Relaxed structures: Pnma GaO2H(100) on Pnnm InS(010)

4 cells of GaO2H(100) on 3 of InS(010), with [001] along [100]; the film is strained by +0.2% and −0.1% in the plane and +0.1% along its normal. The learned potential PET-MAD placed the film on the substrate, for up to three pairs of terminations. DFT then relaxed up to 6 Å on each side of the interface, with the rest of the substrate held and the rest of the film rigid, and the same atoms of each slab alone.

The interface (32 Ga, 32 H, 30 In, 64 O and 30 S atoms), relaxed in r2SCAN+rVV10:
188
Lattice="0 4.4877 0 -11.8632 0 0 0 0 60.48" pbc="T T F"
S -9.901 1.84 7.54
S -5.947 1.84 7.54
S -1.993 1.84 7.54
In -7.928 0.785 8.524
In -3.974 0.785 8.524
In -0.019 0.785 8.524
In -7.908 3.924 10.951
In -3.953 3.924 10.951
In 0.001 3.924 10.951
S -9.886 2.329 11.287
S -5.932 2.329 11.287
S -1.977 2.329 11.287
S -7.909 0.085 13.383
S -3.954 0.085 13.383
S 0 0.085 13.383
In -9.886 1.684 13.744
In -5.932 1.684 13.744
In -1.977 1.684 13.744
In -9.886 2.804 16.294
In -5.932 2.804 16.294
In -1.977 2.804 16.294
S -7.909 4.403 16.655
S -3.954 4.403 16.655
S 0 4.403 16.655
S -9.886 2.159 18.733
S -5.932 2.159 18.733
S -1.977 2.159 18.733
In -7.909 0.56 19.094
In -3.954 0.56 19.094
In 0 0.56 19.094
In -7.909 3.928 21.644
In -3.954 3.928 21.644
In 0 3.928 21.644
S -9.886 2.328 22.005
S -5.932 2.328 22.005
S -1.977 2.328 22.005
S -7.909 0.085 24.083
S -3.954 0.085 24.083
S 0 0.085 24.083
In -9.886 1.684 24.444
In -5.932 1.684 24.444
In -1.977 1.684 24.444
In -9.886 2.804 26.994
In -5.932 2.804 26.994
In -1.977 2.804 26.994
S -7.909 4.403 27.355
S -3.954 4.403 27.355
S 0 4.403 27.355
S -1.98 2.138 29.418
S -9.89 2.164 29.432
S -5.929 2.163 29.431
In -11.854 0.556 29.805
In -7.91 0.589 29.77
In -3.966 0.555 29.806
In -7.912 3.845 32.225
In -11.807 3.82 32.332
In -4.016 3.817 32.332
S -1.979 2.385 32.707
S -9.773 2.254 32.8
S -6.053 2.252 32.799
O -7.907 0.194 34.303
O -11.109 0.163 34.363
O -4.71 0.163 34.364
O -1.978 0.244 34.59
H -11.035 3.763 34.826
H -7.905 3.797 34.794
H -4.785 3.762 34.825
H -1.98 3.777 34.849
Ga -9.436 1.346 35.09
Ga -6.382 1.347 35.092
Ga -3.409 1.214 35.44
Ga -0.546 1.214 35.44
O -7.911 2.427 35.663
O -10.94 2.395 35.754
O -4.877 2.396 35.757
O -1.978 2.401 35.893
O -9.403 0.177 36.734
O -6.414 0.177 36.735
O -3.47 0.142 36.985
O -0.485 0.143 36.984
Ga -7.909 3.558 37.267
Ga -10.848 3.518 37.357
Ga -4.97 3.518 37.358
Ga -1.977 3.499 37.436
H -9.379 1.493 37.772
H -6.44 1.495 37.773
H -3.481 1.431 37.965
H -0.473 1.432 37.965
O -9.374 2.418 38.157
O -6.445 2.42 38.158
O -3.483 2.384 38.263
O -0.471 2.385 38.264
O -10.874 4.166 39.315
O -7.908 4.166 39.315
O -4.942 4.166 39.315
O -1.976 4.166 39.315
H -10.874 0.624 39.66
H -7.908 0.624 39.66
H -4.942 0.624 39.66
H -1.977 0.624 39.66
Ga -9.391 3.038 40.165
Ga -6.425 3.038 40.165
Ga -3.459 3.038 40.165
Ga -0.493 3.038 40.165
O -10.874 1.902 40.656
O -7.908 1.902 40.656
O -4.942 1.902 40.656
O -1.976 1.902 40.656
O -9.391 4.146 41.76
O -6.425 4.146 41.76
O -3.459 4.146 41.76
O -0.493 4.146 41.76
Ga -10.874 0.794 42.251
Ga -7.908 0.794 42.251
Ga -4.942 0.794 42.251
Ga -1.976 0.794 42.251
H -9.391 2.866 42.758
H -6.426 2.866 42.758
H -3.46 2.866 42.758
H -0.494 2.866 42.758
O -9.391 1.92 43.104
O -6.425 1.92 43.104
O -3.459 1.92 43.104
O -0.494 1.92 43.104
O -10.873 0.144 44.203
O -7.907 0.144 44.203
O -4.941 0.144 44.203
O -1.976 0.144 44.203
H -10.873 3.687 44.55
H -7.907 3.687 44.55
H -4.941 3.687 44.55
H -1.975 3.687 44.55
Ga -9.39 1.273 45.055
Ga -6.424 1.273 45.055
Ga -3.459 1.273 45.055
Ga -0.493 1.273 45.055
O -10.873 2.411 45.545
O -7.907 2.411 45.545
O -4.941 2.411 45.545
O -1.976 2.411 45.545
O -9.39 0.167 46.65
O -6.424 0.167 46.65
O -3.458 0.167 46.65
O -0.493 0.167 46.65
Ga -10.873 3.518 47.141
Ga -7.907 3.518 47.141
Ga -4.941 3.518 47.141
Ga -1.976 3.518 47.141
H -9.39 1.445 47.647
H -6.424 1.445 47.647
H -3.458 1.445 47.647
H -0.492 1.445 47.647
O -9.39 2.391 47.992
O -6.424 2.391 47.992
O -3.458 2.391 47.992
O -0.492 2.391 47.992
O -10.874 4.155 49.094
O -7.909 4.155 49.094
O -4.943 4.155 49.094
O -1.977 4.155 49.094
H -10.875 0.616 49.416
H -7.909 0.616 49.416
H -4.943 0.616 49.416
H -1.977 0.616 49.416
Ga -9.393 3.037 49.954
Ga -6.427 3.037 49.954
Ga -3.462 3.037 49.954
Ga -0.496 3.037 49.954
O -10.876 1.892 50.395
O -7.91 1.892 50.395
O -4.944 1.892 50.395
O -1.978 1.892 50.395
O -9.39 4.084 51.57
O -6.424 4.084 51.57
O -3.459 4.084 51.57
O -0.493 4.084 51.57
Ga -10.873 0.806 51.949
Ga -7.907 0.806 51.949
Ga -4.941 0.806 51.949
Ga -1.976 0.806 51.949
H -9.389 2.596 52.777
H -6.423 2.596 52.777
H -3.458 2.596 52.777
H -0.492 2.596 52.777
O -9.389 1.632 52.942
O -6.423 1.632 52.942
O -3.458 1.632 52.942
O -0.492 1.632 52.942

The strained slab of Pnma GaO2H(100) alone (32 Ga, 32 H and 64 O atoms), relaxed in r2SCAN+rVV10:
128
Lattice="0 4.4877 0 -11.8632 0 0 0 0 32" pbc="T T F"
O -10.876 0.434 6.714
O -7.909 0.434 6.714
O -4.943 0.435 6.713
O -1.978 0.433 6.715
H -10.876 3.956 6.858
H -7.909 3.956 6.858
H -4.943 3.957 6.857
H -1.978 3.955 6.858
Ga -9.392 1.257 7.702
Ga -6.426 1.258 7.702
Ga -3.461 1.257 7.703
Ga -0.495 1.258 7.703
O -10.875 2.465 8.093
O -7.91 2.465 8.094
O -4.944 2.466 8.093
O -1.979 2.465 8.093
O -9.392 0.174 9.255
O -6.427 0.175 9.257
O -3.46 0.174 9.257
O -0.495 0.174 9.257
Ga -10.875 3.52 9.7
Ga -7.91 3.52 9.7
Ga -4.944 3.521 9.7
Ga -1.978 3.52 9.7
H -9.393 1.454 10.249
H -6.427 1.455 10.249
H -3.462 1.454 10.249
H -0.495 1.455 10.248
O -9.392 2.404 10.564
O -6.427 2.405 10.564
O -3.462 2.404 10.564
O -0.495 2.404 10.564
O -10.876 4.168 11.662
O -7.91 4.168 11.662
O -4.944 4.168 11.662
O -1.978 4.168 11.662
H -10.876 0.626 12.008
H -7.91 0.626 12.008
H -4.944 0.626 12.008
H -1.978 0.626 12.008
Ga -9.393 3.041 12.513
Ga -6.427 3.041 12.513
Ga -3.461 3.041 12.513
Ga -0.495 3.041 12.513
O -10.876 1.904 13.004
O -7.91 1.904 13.004
O -4.944 1.904 13.004
O -1.978 1.904 13.004
O -9.393 4.148 14.107
O -6.427 4.148 14.107
O -3.461 4.148 14.107
O -0.495 4.148 14.107
Ga -10.876 0.796 14.599
Ga -7.91 0.796 14.599
Ga -4.944 0.796 14.599
Ga -1.978 0.796 14.599
H -9.393 2.868 15.105
H -6.427 2.868 15.105
H -3.462 2.868 15.105
H -0.496 2.868 15.105
O -9.393 1.922 15.452
O -6.427 1.922 15.452
O -3.461 1.922 15.452
O -0.495 1.922 15.452
O -10.875 0.146 16.551
O -7.909 0.146 16.551
O -4.943 0.146 16.551
O -1.977 0.146 16.551
H -10.874 3.689 16.897
H -7.909 3.689 16.897
H -4.943 3.689 16.897
H -1.977 3.689 16.897
Ga -9.392 1.275 17.402
Ga -6.426 1.275 17.402
Ga -3.46 1.275 17.402
Ga -0.494 1.275 17.402
O -10.875 2.413 17.893
O -7.909 2.413 17.893
O -4.943 2.413 17.893
O -1.977 2.413 17.893
O -9.392 0.169 18.998
O -6.426 0.169 18.998
O -3.46 0.169 18.998
O -0.494 0.169 18.998
Ga -10.875 3.521 19.488
Ga -7.909 3.521 19.488
Ga -4.943 3.521 19.488
Ga -1.977 3.521 19.488
H -9.391 1.447 19.995
H -6.426 1.447 19.995
H -3.46 1.447 19.995
H -0.494 1.447 19.995
O -9.392 2.393 20.34
O -6.426 2.393 20.34
O -3.46 2.393 20.34
O -0.494 2.393 20.34
O -10.876 4.157 21.442
O -7.91 4.157 21.442
O -4.944 4.157 21.442
O -1.979 4.157 21.442
H -10.876 0.619 21.764
H -7.911 0.619 21.764
H -4.945 0.619 21.764
H -1.979 0.619 21.764
Ga -9.395 3.039 22.302
Ga -6.429 3.039 22.302
Ga -3.463 3.039 22.302
Ga -0.497 3.039 22.302
O -10.877 1.895 22.742
O -7.912 1.895 22.742
O -4.946 1.895 22.742
O -1.98 1.895 22.742
O -9.392 4.087 23.918
O -6.426 4.087 23.918
O -3.46 4.087 23.918
O -0.494 4.087 23.918
Ga -10.875 0.808 24.297
Ga -7.909 0.808 24.297
Ga -4.943 0.808 24.297
Ga -1.977 0.808 24.297
H -9.391 2.598 25.125
H -6.425 2.598 25.125
H -3.459 2.598 25.125
H -0.493 2.598 25.125
O -9.391 1.634 25.29
O -6.425 1.634 25.29
O -3.459 1.634 25.29
O -0.494 1.634 25.29
